Relaxed structures from a DFT study of the Σ29 (423)[11-2] symmetric tilt grain boundary in fcc Au

They can include metastable forms and reference structures, such as a clean host or a free molecule. Learned potentials proposed many of the starting structures, and made any amorphous part.

One form of the boundary (Au64), relaxed in r2SCAN:
64
Lattice="5.0514 0 0 1.6838 9.0676 0 0 0 25.189" pbc="T T T"
Au 1.71 5.786 0.375
Au 4.224 4.384 0.757
Au 1.695 2.983 1.096
Au 4.198 1.55 1.486
Au 1.669 0.149 1.826
Au 5.867 7.815 2.208
Au 3.37 6.397 2.656
Au 5.91 5.025 3.073
Au 3.388 3.605 3.412
Au 0.858 2.211 3.735
Au 3.339 0.758 4.168
Au 2.519 8.439 4.445
Au 4.969 7.044 4.967
Au 2.541 5.611 5.448
Au 5.065 4.306 5.753
Au 2.581 2.832 6.073
Au 5.058 1.423 6.351
Au 2.528 0.139 7.02
Au 1.671 7.766 6.975
Au 0.829 3.232 8.202
Au 3.37 4.673 8.157
Au 5.9 5.957 8.826
Au 3.423 7.366 9.104
Au 5.907 8.84 9.424
Au 1.699 1.077 9.729
Au 4.127 2.511 10.21
Au 1.677 3.905 10.733
Au 4.181 5.291 11.009
Au 1.7 6.745 11.443
Au 4.23 8.138 11.765
Au 5.068 0.491 12.104
Au 2.528 1.863 12.522
Au 5.025 3.282 12.969
Au 2.511 4.683 13.352
Au 5.04 6.084 13.691
Au 2.537 7.517 14.081
Au 5.066 8.918 14.42
Au 0.868 1.252 14.802
Au 3.365 2.67 15.25
Au 0.825 4.043 15.668
Au 3.347 5.463 16.007
Au 5.877 6.857 16.329
Au 3.397 8.31 16.763
Au 4.217 0.629 17.039
Au 1.766 2.023 17.561
Au 4.194 3.457 18.042
Au 1.67 4.761 18.347
Au 4.154 6.236 18.668
Au 1.677 7.644 18.945
Au 5.064 1.302 19.569
Au 4.207 8.929 19.615
Au 3.366 4.395 20.751
Au 5.906 5.836 20.797
Au 0.835 3.111 21.421
Au 3.312 1.702 21.698
Au 0.828 0.227 22.019
Au 5.036 7.99 22.324
Au 2.608 6.557 22.805
Au 5.058 5.163 23.327
Au 2.555 3.776 23.604
Au 5.035 2.323 24.037
Au 2.505 0.929 24.36
Au 1.667 8.577 24.698
Au 4.207 7.204 25.116

One form of the boundary (Au64), relaxed in r2SCAN:
64
Lattice="5.0514 0 0 1.6838 9.0676 0 0 0 25.1808" pbc="T T T"
Au 4.665 4.346 0.452
Au 2.148 2.968 0.846
Au 4.633 1.571 1.247
Au 2.168 0.151 1.591
Au 6.364 7.847 1.714
Au 3.692 6.373 2.236
Au 1.259 4.998 2.803
Au 3.82 3.689 3.249
Au 1.209 2.183 3.46
Au 5.385 7.29 4.166
Au 2.853 8.565 4.183
Au 3.715 1.093 4.363
Au 2.019 3.923 5.391
Au 4.555 5.153 5.717
Au 2.098 6.653 6.21
Au 4.504 8.105 6.622
Au 0.309 0.447 6.731
Au 2.876 1.818 7.064
Au 5.382 3.148 7.558
Au 2.878 4.57 8.04
Au 5.394 5.971 8.413
Au 2.867 7.404 8.876
Au 5.417 8.815 9.174
Au 1.227 1.151 9.442
Au 3.747 2.541 9.864
Au 1.215 3.948 10.303
Au 3.729 5.344 10.719
Au 6.244 6.736 11.125
Au 3.733 8.156 11.517
Au 4.593 0.485 11.756
Au 2.103 1.904 12.142
Au 4.624 3.347 12.564
Au 2.07 4.721 13.042
Au 4.588 6.1 13.436
Au 2.103 7.497 13.837
Au 4.567 8.917 14.181
Au 0.371 1.22 14.304
Au 3.044 2.695 14.826
Au 5.477 4.07 15.394
Au 2.916 5.379 15.84
Au 5.526 6.884 16.05
Au 3.883 0.503 16.774
Au 1.35 1.778 16.756
Au 3.02 7.974 16.954
Au 4.716 5.144 17.981
Au 2.18 3.915 18.308
Au 4.637 2.415 18.8
Au 2.231 0.962 19.212
Au 6.426 8.62 19.321
Au 3.86 7.249 19.654
Au 1.354 5.919 20.148
Au 3.857 4.497 20.63
Au 1.341 3.096 21.003
Au 3.868 1.664 21.466
Au 1.319 0.253 21.764
Au 5.508 7.917 22.033
Au 2.989 6.526 22.454
Au 5.52 5.119 22.893
Au 3.007 3.723 23.309
Au 0.492 2.331 23.715
Au 3.003 0.911 24.107
Au 2.142 8.582 24.346
Au 4.632 7.164 24.732
Au 2.111 5.721 25.155

One form of the boundary (Au132), relaxed in r2SCAN:
132
Lattice="10.1029 0 0 1.6838 9.0676 0 0 0 26.0455" pbc="T T T"
Au 1.693 2.983 0.194
Au 6.744 2.947 0.282
Au 4.2 1.587 0.57
Au 9.252 1.55 0.658
Au 1.676 0.156 0.924
Au 6.744 0.135 1.047
Au 5.905 7.836 1.297
Au 10.924 7.802 1.39
Au 3.372 6.42 1.688
Au 8.41 6.389 1.895
Au 5.921 4.971 2.174
Au 10.909 5.001 2.201
Au 3.376 3.636 2.492
Au 8.443 3.606 2.659
Au 0.832 2.192 2.882
Au 5.947 2.196 2.901
Au 3.397 0.824 3.171
Au 8.402 0.765 3.405
Au 2.475 8.421 3.593
Au 7.622 8.418 3.725
Au 5.128 7.053 3.868
Au 10.024 7.044 4.238
Au 2.426 5.64 4.393
Au 7.584 5.635 4.743
Au 5.09 4.198 4.855
Au 2.488 2.918 5.128
Au 10.082 4.32 5.077
Au 7.653 2.839 5.375
Au 5.167 1.42 5.489
Au 10.086 1.439 5.613
Au 2.488 0.066 5.724
Au 4.212 6.392 6.334
Au 1.678 7.746 6.318
Au 7.614 0.095 6.358
Au 6.724 7.818 6.367
Au 3.37 1.858 7.541
Au 5.882 3.284 7.507
Au 8.456 4.628 7.516
Au 0.836 3.212 7.557
Au 3.33 4.6 8.15
Au 10.928 5.972 8.261
Au 6.009 5.954 8.386
Au 8.494 7.373 8.5
Au 3.33 7.452 8.746
Au 10.924 8.854 8.798
Au 5.932 8.732 9.02
Au 6.742 1.101 9.131
Au 1.584 1.106 9.482
Au 9.182 2.51 9.637
Au 4.286 2.519 10.006
Au 6.78 3.885 10.149
Au 1.633 3.887 10.282
Au 9.244 5.299 10.47
Au 4.239 5.358 10.703
Au 1.674 6.726 10.993
Au 6.789 6.73 10.974
Au 9.285 8.14 11.216
Au 4.218 8.17 11.383
Au 5.079 0.438 11.7
Au 10.067 0.467 11.673
Au 7.568 1.855 11.98
Au 2.53 1.886 12.186
Au 10.082 3.268 12.484
Au 5.063 3.303 12.578
Au 7.586 4.669 12.827
Au 2.518 4.69 12.951
Au 10.094 6.084 13.217
Au 5.042 6.121 13.305
Au 7.586 7.481 13.592
Au 2.535 7.517 13.68
Au 10.111 8.912 13.946
Au 5.043 8.933 14.07
Au 5.882 1.231 14.32
Au 0.863 1.265 14.413
Au 8.415 2.648 14.711
Au 3.377 2.679 14.917
Au 0.878 4.067 15.224
Au 5.865 4.096 15.197
Au 8.411 5.432 15.514
Au 3.344 5.462 15.681
Au 5.84 6.872 15.923
Au 10.954 6.876 15.905
Au 8.389 8.244 16.194
Au 3.384 8.303 16.427
Au 9.312 0.647 16.615
Au 4.165 0.649 16.748
Au 6.658 2.014 16.891
Au 1.762 2.024 17.26
Au 9.36 3.428 17.416
Au 4.203 3.432 17.766
Au 6.696 4.869 17.878
Au 1.705 4.747 18.099
Au 9.298 6.15 18.151
Au 4.134 6.229 18.397
Au 6.619 7.647 18.511
Au 1.701 7.629 18.636
Au 9.298 9.002 18.747
Au 10.109 1.322 19.341
Au 5.063 1.25 19.39
Au 7.575 2.676 19.356
Au 4.173 8.973 19.381
Au 3.331 4.439 20.539
Au 5.905 5.784 20.53
Au 10.95 5.855 20.579
Au 8.417 7.21 20.564
Au 8.456 4.468 21.173
Au 0.859 3.095 21.284
Au 5.777 3.113 21.409
Au 3.292 1.695 21.523
Au 0.863 0.214 21.821
Au 8.457 1.616 21.769
Au 5.854 0.335 22.042
Au 5.045 7.966 22.154
Au 10.202 7.961 22.504
Au 2.604 6.557 22.66
Au 7.5 6.548 23.029
Au 5.006 5.183 23.172
Au 10.154 5.18 23.305
Au 2.543 3.769 23.493
Au 7.547 3.71 23.726
Au 4.998 2.338 23.997
Au 10.112 2.342 24.015
Au 2.502 0.928 24.239
Au 7.569 0.898 24.406
Au 1.72 8.601 24.696
Au 6.707 8.63 24.723
Au 4.219 7.213 25.003
Au 9.257 7.181 25.209
Au 1.705 5.799 25.507
Au 6.724 5.765 25.6
Au 4.201 4.399 25.85
Au 9.269 4.378 25.974

One form of the boundary (Au66), relaxed in r2SCAN:
66
Lattice="5.0514 0 0 1.6838 9.0676 0 0 0 25.9927" pbc="T T T"
Au 4.613 7.566 0.051
Au 2.084 6.173 0.386
Au 4.616 4.756 0.731
Au 2.106 3.387 1.131
Au 4.648 1.955 1.553
Au 2.11 0.553 1.961
Au 6.326 8.212 2.312
Au 3.789 6.801 2.69
Au 1.251 5.39 3.068
Au 3.784 3.981 3.419
Au 1.245 2.579 3.828
Au 3.788 1.147 4.249
Au 2.961 8.846 4.65
Au 5.494 7.429 4.995
Au 2.964 6.036 5.33
Au 5.446 4.581 5.761
Au 2.955 3.191 6.053
Au 0.347 1.789 6.562
Au 2.958 0.365 7.044
Au 2.116 8.122 7.342
Au 4.691 6.653 7.67
Au 2.114 5.245 7.94
Au 2.087 2.52 8.581
Au 4.631 3.958 8.621
Au 2.929 7.054 9.796
Au 5.473 8.492 9.755
Au 1.272 0.711 10.437
Au 3.849 2.119 10.707
Au 1.274 3.589 11.035
Au 3.8 4.898 11.332
Au 1.189 6.323 11.815
Au 3.797 7.725 12.324
Au 4.605 0.048 12.616
Au 2.122 1.502 13.047
Au 4.652 2.895 13.382
Au 2.119 4.312 13.727
Au 4.63 5.68 14.128
Au 2.087 7.113 14.549
Au 4.626 8.514 14.957
Au 0.409 0.856 15.309
Au 2.947 2.267 15.687
Au 5.484 3.678 16.064
Au 2.952 5.087 16.416
Au 5.49 6.488 16.824
Au 2.948 7.921 17.245
Au 3.774 0.222 17.646
Au 1.242 1.639 17.991
Au 3.771 3.032 18.326
Au 1.289 4.486 18.757
Au 3.78 5.877 19.049
Au 6.388 7.278 19.558
Au 3.778 8.703 20.041
Au 4.619 0.945 20.338
Au 2.045 2.415 20.666
Au 4.621 3.823 20.937
Au 2.104 5.11 21.618
Au 4.648 6.547 21.577
Au 1.262 0.576 22.752
Au 3.806 2.013 22.792
Au 5.463 8.357 23.433
Au 2.887 6.949 23.704
Au 5.461 5.479 24.032
Au 2.936 4.169 24.329
Au 5.546 2.744 24.811
Au 2.938 1.343 25.321
Au 2.131 9.02 25.613

One form of the boundary (Au66), relaxed in r2SCAN:
66
Lattice="5.0514 0 0 1.6838 9.0676 0 0 0 26.0352" pbc="T T T"
Au 5.578 7.528 0.02
Au 3.083 6.125 0.457
Au 5.604 4.717 0.848
Au 3.065 3.298 1.179
Au 0.508 1.87 1.564
Au 3.038 0.469 1.936
Au 2.229 8.159 2.275
Au 4.738 6.743 2.751
Au 2.195 5.301 3.15
Au 4.709 3.922 3.49
Au 2.147 2.479 3.835
Au 4.78 1.129 4.289
Au 4.002 8.826 4.68
Au 1.498 7.454 4.887
Au 3.822 5.895 5.442
Au 1.229 4.365 5.884
Au 3.7 3.096 6.039
Au 4.205 0.479 7.09
Au 5.736 6.692 7.333
Au 3.249 8.058 7.268
Au 1.777 1.749 7.777
Au 4.432 2.947 8.607
Au 1.91 4.391 8.692
Au 4.385 5.645 9.41
Au 1.991 7.098 9.71
Au 4.548 8.536 9.781
Au 0.315 0.791 10.216
Au 2.751 2.183 10.72
Au 5.317 3.566 11.209
Au 2.757 4.946 11.568
Au 5.358 6.43 11.961
Au 2.875 7.841 12.278
Au 3.704 0.162 12.562
Au 1.157 1.539 13.037
Au 3.652 2.943 13.474
Au 1.131 4.351 13.866
Au 3.67 5.769 14.196
Au 6.227 7.198 14.581
Au 3.697 8.598 14.954
Au 4.506 0.909 15.292
Au 1.997 2.325 15.769
Au 4.54 3.767 16.168
Au 2.026 5.145 16.508
Au 4.588 6.588 16.853
Au 1.955 7.939 17.306
Au 2.733 0.242 17.698
Au 5.237 1.614 17.904
Au 2.913 3.173 18.46
Au 5.506 4.703 18.902
Au 3.035 5.972 19.056
Au 2.53 8.589 20.107
Au 3.487 1.01 20.286
Au 0.999 2.376 20.351
Au 4.958 7.319 20.795
Au 2.303 6.121 21.625
Au 4.825 4.677 21.71
Au 2.35 3.423 22.427
Au 4.745 1.97 22.728
Au 2.188 0.532 22.798
Au 6.42 8.276 23.233
Au 3.984 6.885 23.737
Au 1.418 5.502 24.227
Au 3.978 4.122 24.586
Au 1.377 2.637 24.979
Au 3.86 1.227 25.296
Au 3.031 8.905 25.58

The cleaved cell (Au66), relaxed in r2SCAN:
66
Lattice="5.0514 0 0 1.6838 9.0676 0 0 0 38.9927" pbc="T T F"
Au 2.96 7.265 7.15
Au 5.471 8.544 7.367
Au 1.263 0.9 7.615
Au 3.788 2.21 7.97
Au 1.255 3.561 8.313
Au 3.759 4.939 8.547
Au 1.2 6.255 9.041
Au 3.88 7.733 9.685
Au 4.719 0.082 10.002
Au 2.162 1.504 10.342
Au 4.675 2.914 10.678
Au 2.165 4.316 11.041
Au 4.69 5.667 11.438
Au 2.132 7.091 11.841
Au 4.663 8.514 12.286
Au 0.451 0.862 12.641
Au 2.976 2.266 12.985
Au 5.501 3.669 13.376
Au 2.963 5.074 13.729
Au 5.497 6.474 14.131
Au 2.936 7.9 14.549
Au 3.765 0.201 14.946
Au 1.235 1.623 15.302
Au 3.754 3.012 15.632
Au 1.268 4.47 16.077
Au 3.766 5.859 16.353
Au 6.361 7.252 16.883
Au 3.737 8.672 17.349
Au 4.574 0.921 17.631
Au 2.006 2.383 17.969
Au 4.575 3.791 18.247
Au 2.049 5.071 18.934
Au 4.598 6.51 18.891
Au 1.207 0.538 20.059
Au 3.756 1.976 20.101
Au 5.417 8.325 20.745
Au 2.847 6.917 21.024
Au 5.416 5.454 21.362
Au 2.895 4.138 21.644
Au 5.519 2.718 22.11
Au 2.924 1.325 22.64
Au 2.11 9.003 22.916
Au 4.596 7.546 23.36
Au 2.077 6.157 23.691
Au 4.607 4.735 24.047
Au 2.094 3.366 24.444
Au 4.655 1.941 24.862
Au 2.121 0.54 25.264
Au 6.343 8.203 25.617
Au 3.817 6.799 26.008
Au 1.292 5.396 26.352
Au 3.821 3.98 26.707
Au 1.29 2.557 27.152
Au 3.848 1.133 27.555
Au 3.007 8.849 27.952
Au 5.517 7.448 28.315
Au 3.004 6.038 28.651
Au 5.561 4.616 28.991
Au 3.038 3.199 29.308
Au 0.358 1.721 29.951
Au 2.917 0.405 30.446
Au 2.097 8.094 30.679
Au 4.63 6.744 31.023
Au 2.105 5.434 31.378
Au 4.629 4.01 31.626
Au 2.118 2.731 31.843
